Relaxed structures: TiN(001) on Mo2N(100) (anti-anatase structure)

The metal film is strained to fit the substrate, and the learned potential PET-MAD placed it. DFT then relaxed the substrate's upper half and the film's two nearest planes, with the rest of the film rigid.

The substrate's slab alone (16 Mo and 8 N atoms), relaxed in r2SCAN+rVV10:
24
Lattice="4.2477 0 0 0 7.9034 0 0 0 26.0643" pbc="T T F"
N 2.123 2.104 5.5
N 0.001 7.781 5.5
Mo 2.125 0.014 5.732
Mo 0 1.969 5.732
Mo 2.125 4.14 5.71
Mo 0.001 5.746 5.711
Mo 0 0.11 7.729
Mo 2.124 1.865 7.729
Mo 0 3.841 7.729
N 2.124 3.952 7.729
N 0 5.928 7.729
Mo 2.124 6.038 7.729
N 4.229 0.021 9.888
N 2.143 1.949 9.884
Mo 0.01 2.172 9.855
Mo 2.122 4.042 9.921
Mo 0.003 5.833 9.92
Mo 2.114 7.702 9.852
Mo 0.002 0.206 11.889
Mo 2.122 1.788 11.883
Mo 0.004 3.964 11.903
Mo 2.121 5.924 11.903
N 2.128 3.826 12.132
N 4.244 6.066 12.127

The strained film alone (16 N and 16 Ti atoms), relaxed in r2SCAN+rVV10:
32
Lattice="4.2477 0 0 0 7.9034 0 0 0 26.0643" pbc="T T F"
N 0.12 0.982 14.052
N 2.244 2.958 14.052
N 0.12 4.933 14.052
N 2.244 6.909 14.052
Ti 2.244 0.982 14.232
Ti 0.12 2.958 14.232
Ti 2.244 4.934 14.232
Ti 0.12 6.909 14.232
Ti 0.121 0.982 16.257
N 2.245 0.982 16.272
N 0.121 2.958 16.272
Ti 2.245 2.958 16.257
Ti 0.121 4.934 16.257
N 2.245 4.934 16.272
N 0.121 6.91 16.272
Ti 2.245 6.91 16.257
N 0.12 0.982 18.436
Ti 2.244 0.982 18.436
Ti 0.12 2.958 18.436
N 2.244 2.958 18.436
N 0.12 4.934 18.436
Ti 2.244 4.934 18.436
Ti 0.12 6.91 18.436
N 2.244 6.91 18.436
Ti 0.12 0.982 20.548
N 2.244 0.982 20.548
N 0.12 2.958 20.548
Ti 2.244 2.958 20.548
Ti 0.12 4.934 20.548
N 2.244 4.934 20.548
N 0.12 6.91 20.548
Ti 2.244 6.91 20.548
